Relaxed structures from a DFT study of one Zn atom on free-standing monolayer 1H-MoS2 with O in place of one S of the upper face

They can include metastable forms and reference structures, such as a clean host or a free molecule. Learned potentials proposed many of the starting structures, and made any amorphous part.

A slab (Mo27OS53Zn), relaxed in r2SCAN+rVV10:
82
Lattice="14.2758 8.2421 0 -14.2758 8.2421 0 0 0 17" pbc="T T F"
Zn 12.312 7.107 5.54
S 0.005 0.004 8.14
S -1.597 2.743 8.295
S 1.597 2.74 8.3
S -4.767 2.751 8.335
S 4.763 2.751 8.334
S -9.514 5.493 8.327
S -6.346 5.497 8.347
S -3.176 5.491 8.342
S 0 5.5 8.327
S 3.173 5.492 8.341
S 6.343 5.498 8.344
S 9.512 5.493 8.318
S -7.934 8.246 8.341
S -1.589 8.241 8.347
S 1.587 8.241 8.347
S 7.93 8.249 8.341
S -11.105 8.257 8.3
S 11.098 8.261 8.297
S -6.344 10.988 8.344
S -3.168 10.987 8.34
S -0.002 10.981 8.335
S 3.167 10.99 8.342
S 6.342 10.99 8.347
S -1.573 13.724 8.297
S 1.576 13.731 8.294
S -4.76 8.241 8.351
S 4.757 8.243 8.351
Mo -1.521 0.877 9.796
Mo 1.519 0.878 9.807
Mo 11.121 6.422 9.847
Mo -0.002 14.73 9.796
Mo -3.167 3.645 9.884
Mo 0 3.643 9.857
Mo 3.165 3.647 9.884
Mo -6.346 3.664 9.902
Mo 6.344 3.664 9.898
Mo -11.122 6.422 9.856
Mo -7.941 6.414 9.896
Mo -4.758 6.406 9.904
Mo -1.585 6.401 9.896
Mo 1.584 6.402 9.896
Mo 4.756 6.407 9.903
Mo 7.939 6.415 9.892
Mo -9.536 9.161 9.884
Mo -6.35 9.159 9.903
Mo -3.171 9.16 9.904
Mo -0.001 9.158 9.901
Mo 3.168 9.162 9.904
Mo 6.347 9.159 9.904
Mo 9.532 9.162 9.889
Mo -4.751 11.912 9.891
Mo -1.576 11.917 9.889
Mo 1.573 11.92 9.883
Mo 4.75 11.912 9.896
O 14.273 8.241 10.873
S -4.747 2.741 11.45
S -1.553 2.675 11.404
S 1.552 2.68 11.408
S 4.746 2.741 11.447
S -9.548 5.512 11.438
S -0.001 5.461 11.438
S 9.548 5.514 11.431
S -11.18 8.248 11.408
S 11.181 8.245 11.404
S 0 11.004 11.449
S -1.545 13.804 11.403
S 1.539 13.803 11.403
S -6.353 5.497 11.457
S -3.165 5.472 11.451
S 3.164 5.474 11.451
S 6.353 5.497 11.454
S -7.954 8.247 11.451
S -4.76 8.242 11.46
S -1.585 8.235 11.456
S 1.583 8.236 11.457
S 4.757 8.242 11.46
S 7.951 8.244 11.452
S -6.34 10.997 11.453
S -3.161 11.007 11.451
S 3.156 11.009 11.451
S 6.338 10.995 11.457

A slab (Mo27OS53Zn), relaxed in r2SCAN+rVV10:
82
Lattice="14.2758 8.2421 0 -14.2758 8.2421 0 0 0 17" pbc="T T F"
Zn -0.001 3.636 5.594
S -0.001 16.457 8.093
S -1.603 2.714 8.24
S 1.6 2.714 8.24
S -11.106 8.231 8.246
S 11.104 8.231 8.246
S -1.576 13.708 8.247
S 1.573 13.708 8.247
S -6.347 5.475 8.293
S -3.179 5.47 8.284
S -0.001 5.481 8.266
S 3.177 5.47 8.284
S 6.345 5.475 8.293
S -7.935 8.223 8.289
S -4.761 8.22 8.297
S -1.59 8.22 8.291
S 1.587 8.22 8.291
S 4.759 8.22 8.297
S 7.933 8.223 8.289
S -9.512 10.97 8.281
S -6.344 10.966 8.293
S -3.17 10.967 8.288
S -0.001 10.961 8.281
S 3.168 10.967 8.288
S 6.342 10.966 8.293
S 9.51 10.97 8.281
S -4.763 13.712 8.275
S 4.761 13.712 8.275
Mo -3.167 3.625 9.83
Mo -0.001 3.62 9.792
Mo 3.165 3.625 9.83
Mo -7.941 6.391 9.843
Mo -4.76 6.385 9.85
Mo -1.587 6.378 9.84
Mo 1.585 6.378 9.84
Mo 4.758 6.385 9.85
Mo 7.939 6.391 9.843
Mo -12.759 9.095 9.751
Mo -9.538 9.138 9.831
Mo -3.172 9.139 9.85
Mo -0.001 9.134 9.846
Mo 3.169 9.139 9.85
Mo 9.536 9.138 9.831
Mo 12.756 9.095 9.751
Mo -7.932 11.883 9.847
Mo -4.753 11.888 9.843
Mo -1.576 11.896 9.832
Mo 1.574 11.896 9.832
Mo 4.751 11.888 9.843
Mo 7.93 11.883 9.847
Mo -3.156 14.639 9.806
Mo 3.153 14.639 9.806
Mo -0.001 14.705 9.753
Mo -6.351 9.136 9.851
Mo 6.349 9.136 9.851
O -0.001 16.461 10.824
S -1.55 2.658 11.35
S 1.548 2.659 11.35
S -0.001 5.436 11.378
S -6.353 5.474 11.403
S -3.165 5.452 11.396
S 3.163 5.452 11.396
S 6.35 5.474 11.403
S -11.183 8.226 11.355
S -7.956 8.223 11.398
S -4.76 8.22 11.406
S -1.585 8.211 11.401
S 1.583 8.211 11.401
S 4.758 8.22 11.406
S 7.954 8.223 11.398
S 11.181 8.226 11.355
S -9.533 10.961 11.394
S -6.342 10.972 11.403
S -3.16 10.984 11.398
S -0.001 10.98 11.395
S 3.158 10.984 11.398
S 6.34 10.972 11.403
S 9.531 10.961 11.394
S -4.731 13.73 11.386
S 4.729 13.73 11.386
S -1.544 13.776 11.356
S 1.542 13.776 11.356

A slab (Mo27OS53Zn), relaxed in r2SCAN+rVV10:
82
Lattice="14.2758 8.2421 0 -14.2758 8.2421 0 0 0 17" pbc="T T F"
S 14.272 8.239 5.992
S -1.601 2.738 6.136
S 1.593 2.738 6.136
S -11.107 8.251 6.136
S 11.099 8.251 6.136
S -1.58 13.727 6.136
S 1.572 13.727 6.136
S 4.761 2.748 6.171
S -6.35 5.494 6.182
S -3.179 5.488 6.178
S -0.004 5.493 6.165
S 3.171 5.488 6.178
S 6.342 5.494 6.183
S 9.512 5.491 6.166
S -7.937 8.243 6.178
S -4.763 8.239 6.187
S -1.592 8.236 6.182
S 1.584 8.237 6.182
S 4.755 8.239 6.187
S 7.929 8.243 6.178
S -6.346 10.986 6.183
S -3.172 10.986 6.178
S -0.004 10.978 6.17
S 3.164 10.986 6.178
S 6.338 10.986 6.182
S 9.507 10.99 6.17
S 4.756 13.733 6.165
Mo 1.521 0.877 7.639
Mo 12.747 9.119 7.639
Mo -0.004 14.72 7.639
Mo -3.171 3.642 7.719
Mo -0.004 3.638 7.699
Mo 3.163 3.642 7.719
Mo 6.342 3.66 7.737
Mo -7.944 6.411 7.732
Mo -4.761 6.403 7.74
Mo -1.589 6.397 7.732
Mo 1.581 6.397 7.732
Mo 4.754 6.403 7.74
Mo 7.936 6.411 7.733
Mo 11.119 6.418 7.699
Mo -9.539 9.159 7.719
Mo -6.353 9.156 7.74
Mo -3.174 9.157 7.74
Mo -0.004 9.153 7.736
Mo 3.166 9.157 7.74
Mo 6.345 9.156 7.74
Mo 9.531 9.159 7.719
Mo -4.755 11.908 7.732
Mo -1.577 11.915 7.719
Mo 1.569 11.915 7.719
Mo 4.747 11.908 7.732
Mo 7.926 11.902 7.736
Mo 3.149 14.66 7.699
O 14.272 8.239 8.735
S -1.557 2.674 9.251
S 1.549 2.674 9.251
S 4.744 2.738 9.285
S -6.356 5.493 9.292
S -3.169 5.47 9.287
S -0.004 5.459 9.276
S 3.161 5.47 9.287
S 6.348 5.493 9.292
S 9.541 5.507 9.276
S -11.185 8.245 9.251
S -7.958 8.243 9.287
S -4.762 8.239 9.296
S -1.588 8.232 9.292
S 1.58 8.232 9.292
S 4.755 8.239 9.296
S 7.95 8.243 9.288
S 11.177 8.245 9.251
S -6.343 10.991 9.292
S -3.161 11.004 9.287
S -0.004 10.999 9.285
S 3.153 11.004 9.287
S 6.335 10.992 9.292
S 9.524 10.98 9.285
S 4.727 13.75 9.276
S -1.545 13.798 9.251
S 1.538 13.798 9.251
Zn 14.268 8.237 11.008

A slab (Mo27OS53Zn), relaxed in r2SCAN+rVV10:
82
Lattice="14.2758 8.2421 0 -14.2758 8.2421 0 0 0 17" pbc="T T F"
Zn -0.015 14.412 5.566
S -0.016 0.023 8.114
S -4.78 2.768 8.31
S -1.612 2.757 8.274
S 1.581 2.757 8.274
S 4.749 2.768 8.309
S -9.528 5.51 8.302
S -6.36 5.514 8.321
S -3.19 5.508 8.316
S -0.016 5.515 8.302
S 3.159 5.508 8.316
S 6.329 5.514 8.321
S 9.497 5.51 8.302
S -11.118 8.273 8.273
S -7.948 8.263 8.317
S -4.774 8.259 8.326
S -1.603 8.257 8.32
S 1.572 8.257 8.32
S 4.743 8.259 8.326
S 7.916 8.263 8.317
S 11.086 8.273 8.273
S -6.359 11.006 8.321
S -3.185 11.006 8.315
S -0.016 10.997 8.305
S 3.154 11.006 8.315
S 6.327 11.006 8.321
S -1.596 13.747 8.27
S 1.565 13.747 8.27
Mo -1.536 0.893 9.779
Mo 1.504 0.893 9.779
Mo -0.016 3.659 9.832
Mo -11.136 6.439 9.834
Mo 11.104 6.44 9.834
Mo -0.016 14.745 9.767
Mo -6.361 3.68 9.875
Mo -3.181 3.662 9.859
Mo 3.15 3.662 9.859
Mo 6.329 3.68 9.875
Mo -7.955 6.431 9.871
Mo -4.772 6.423 9.879
Mo -1.6 6.418 9.87
Mo 1.569 6.418 9.87
Mo 4.741 6.423 9.879
Mo 7.923 6.431 9.871
Mo -9.55 9.178 9.859
Mo -6.364 9.176 9.879
Mo -3.185 9.178 9.878
Mo -0.016 9.174 9.874
Mo 3.153 9.178 9.878
Mo 6.333 9.176 9.879
Mo 9.519 9.178 9.86
Mo -4.767 11.929 9.87
Mo -1.59 11.936 9.857
Mo 1.558 11.936 9.857
Mo 4.735 11.929 9.87
O -0.016 0.012 10.848
S -1.569 2.694 11.382
S 1.537 2.694 11.382
S -4.762 2.757 11.423
S 4.73 2.757 11.423
S -9.561 5.528 11.413
S -6.367 5.513 11.431
S -3.179 5.49 11.426
S -0.016 5.478 11.413
S 3.148 5.49 11.426
S 6.335 5.513 11.431
S 9.53 5.528 11.413
S -11.196 8.265 11.382
S -7.969 8.263 11.426
S -4.773 8.259 11.434
S -1.599 8.253 11.43
S 1.568 8.253 11.43
S 4.742 8.259 11.434
S 7.937 8.263 11.426
S 11.164 8.265 11.383
S -6.355 11.012 11.431
S -3.172 11.025 11.424
S -0.016 11.022 11.42
S 3.141 11.025 11.424
S 6.324 11.012 11.431
S -1.555 13.819 11.378
S 1.524 13.819 11.378
